Relaxed surfaces of SbAg5 (Pmmn)

Miller indices refer to the conventional cell with roughly a = 9.0 Å, b = 4.8 Å, c = 5.2 Å. A slab's termination, or an adsorbate's site, needn't be the most stable one. Unless it was free, the lattice is the bulk crystal's, which may come from another functional.

A (010) slab (20 Ag and 4 Sb atoms), relaxed in RPBE:
24
Lattice="5.2876 0 0 0 9.2265 0 0 0 21.7714" pbc="T T F"
Sb 4.835 6.92 7.149
Ag 4.82 0.734 7.207
Ag 2.286 2.307 7.218
Ag 4.82 3.879 7.207
Ag 2.205 5.353 7.253
Ag 2.205 8.487 7.253
Sb 0.44 2.307 9.567
Ag 3.072 0.737 9.704
Ag 3.072 3.876 9.704
Ag 0.438 5.422 9.673
Ag 3.111 6.92 9.654
Ag 0.438 8.418 9.673
Ag 4.85 0.809 12.098
Ag 2.176 2.307 12.118
Ag 4.85 3.804 12.098
Ag 2.216 5.351 12.068
Ag 2.216 8.489 12.068
Sb 4.848 6.92 12.205
Ag 3.083 0.74 14.518
Ag 3.083 3.874 14.518
Sb 0.452 2.307 14.622
Ag 0.467 5.347 14.564
Ag 3.002 6.92 14.553
Ag 0.467 8.492 14.564

A (010) slab with S added as an adsorbate (40 Ag, 1 S and 8 Sb atoms), relaxed in RPBE with the first 24 atoms held:
49
Lattice="-10.5752 0 0 -5.2876 -9.2265 0 0 0 21.7714" pbc="T T F"
Sb -11.027 -2.307 5.899
Sb -5.74 -2.307 5.899
Ag -11.042 -8.492 5.957
Ag -5.755 -8.492 5.957
Ag -13.577 -6.92 5.968
Ag -8.289 -6.92 5.968
Ag -11.042 -5.347 5.957
Ag -5.755 -5.347 5.957
Ag -8.37 -3.874 6.003
Ag -3.083 -3.874 6.003
Ag -8.37 -0.74 6.003
Ag -3.083 -0.74 6.003
Sb -10.135 -6.92 8.317
Sb -4.848 -6.92 8.317
Ag -10.137 -3.804 8.423
Ag -4.85 -3.804 8.423
Ag -7.464 -2.307 8.404
Ag -2.176 -2.307 8.404
Ag -10.137 -0.809 8.423
Ag -4.85 -0.809 8.423
Ag -12.791 -8.489 8.454
Ag -7.503 -8.489 8.454
Ag -12.791 -5.351 8.454
Ag -7.503 -5.351 8.454
Ag -5.736 -8.409 10.827
Ag -13.7 -6.923 10.831
Ag -8.412 -6.917 10.831
Ag -11.024 -5.431 10.827
Ag -8.38 -3.859 10.802
Ag -3.103 -3.867 10.829
Ag -8.38 -0.755 10.802
Ag -3.102 -0.747 10.829
Ag -10.994 -8.475 10.898
Ag -5.706 -5.364 10.899
Sb -11.129 -2.307 11.034
Sb -5.731 -2.307 10.967
Ag -12.824 -8.472 13.249
Ag -7.494 -8.422 13.205
Ag -12.781 -5.419 13.205
Ag -7.536 -5.369 13.249
Ag -7.585 -2.308 13.243
Sb -4.856 -6.97 13.337
Sb -10.144 -6.871 13.337
Ag -10.073 -3.875 13.31
Ag -10.072 -0.739 13.31
Ag -2.123 -2.307 13.373
Ag -4.901 -4.028 13.509
Ag -4.9 -0.586 13.509
S -3.913 -2.307 15.012

A (010) slab with S added as an adsorbate (40 Ag, 1 S and 8 Sb atoms), relaxed in RPBE with the first 24 atoms held:
49
Lattice="-10.5752 0 0 -5.2876 -9.2265 0 0 0 21.7714" pbc="T T F"
Sb -11.027 -2.307 5.899
Sb -5.74 -2.307 5.899
Ag -11.042 -8.492 5.957
Ag -5.755 -8.492 5.957
Ag -13.577 -6.92 5.968
Ag -8.289 -6.92 5.968
Ag -11.042 -5.347 5.957
Ag -5.755 -5.347 5.957
Ag -8.37 -3.874 6.003
Ag -3.083 -3.874 6.003
Ag -8.37 -0.74 6.003
Ag -3.083 -0.74 6.003
Sb -10.135 -6.92 8.317
Sb -4.848 -6.92 8.317
Ag -10.137 -3.804 8.423
Ag -4.85 -3.804 8.423
Ag -7.464 -2.307 8.404
Ag -2.176 -2.307 8.404
Ag -10.137 -0.809 8.423
Ag -4.85 -0.809 8.423
Ag -12.791 -8.489 8.454
Ag -7.503 -8.489 8.454
Ag -12.791 -5.351 8.454
Ag -7.503 -5.351 8.454
Ag -11.011 -8.41 10.803
Ag -5.71 -8.407 10.786
Ag -8.407 -6.908 10.823
Ag -8.386 -3.864 10.807
Ag -3.08 -0.777 10.818
Ag -8.36 -0.747 10.791
Ag -13.669 -6.884 10.894
Ag -11.046 -5.412 10.887
Ag -5.706 -5.39 10.892
Ag -3.087 -3.893 10.859
Sb -11.1 -2.355 10.987
Sb -5.721 -2.368 11.009
Ag -12.787 -8.47 13.235
Ag -7.479 -8.444 13.186
Ag -10.107 -0.719 13.249
Sb -4.877 -7.013 13.31
Sb -10.094 -6.911 13.338
Ag -7.5 -5.348 13.256
Ag -10.064 -3.857 13.334
Ag -7.606 -2.275 13.272
Ag -4.845 -0.65 13.257
Ag -12.707 -5.426 13.448
Ag -2.191 -2.195 13.388
Ag -4.95 -3.752 13.45
S -3.07 -3.753 15.057
